Relaxed crystal structures

Th3SnB (Pm-3m), relaxed in r2SCAN+rVV10:
{"group": "Pm-3m", "cell": {"a": 5.16}, "sites": [["Sn", "1a", 0, 0, 0], ["Th", "3c", 0, 0.5, 0.5], ["B", "1b", 0.5, 0.5, 0.5]]}

Hf3SnB (Pm-3m), relaxed in r2SCAN+rVV10:
{"group": "Pm-3m", "cell": {"a": 4.556}, "sites": [["Sn", "1a", 0, 0, 0], ["Hf", "3c", 0, 0.5, 0.5], ["B", "1b", 0.5, 0.5, 0.5]]}

Pa3SnB (Pm-3m), relaxed in r2SCAN+rVV10:
{"group": "Pm-3m", "cell": {"a": 4.857}, "sites": [["Sn", "1a", 0, 0, 0], ["Pa", "3c", 0, 0.5, 0.5], ["B", "1b", 0.5, 0.5, 0.5]]}

LaPt3B (Pm-3m), relaxed in r2SCAN+rVV10:
{"group": "Pm-3m", "cell": {"a": 4.39}, "sites": [["La", "1a", 0, 0, 0], ["Pt", "3c", 0, 0.5, 0.5], ["B", "1b", 0.5, 0.5, 0.5]]}

YRh3B (Pm-3m), relaxed in r2SCAN+rVV10:
{"group": "Pm-3m", "cell": {"a": 4.162}, "sites": [["Y", "1a", 0, 0, 0], ["Rh", "3c", 0, 0.5, 0.5], ["B", "1b", 0.5, 0.5, 0.5]]}

ThRh3B (Pm-3m), relaxed in r2SCAN+rVV10:
{"group": "Pm-3m", "cell": {"a": 4.238}, "sites": [["Th", "1a", 0, 0, 0], ["Rh", "3c", 0, 0.5, 0.5], ["B", "1b", 0.5, 0.5, 0.5]]}

Zr3SnB (Pm-3m), relaxed in r2SCAN+rVV10:
{"group": "Pm-3m", "cell": {"a": 4.626}, "sites": [["Sn", "1a", 0, 0, 0], ["Zr", "3c", 0, 0.5, 0.5], ["B", "1b", 0.5, 0.5, 0.5]]}
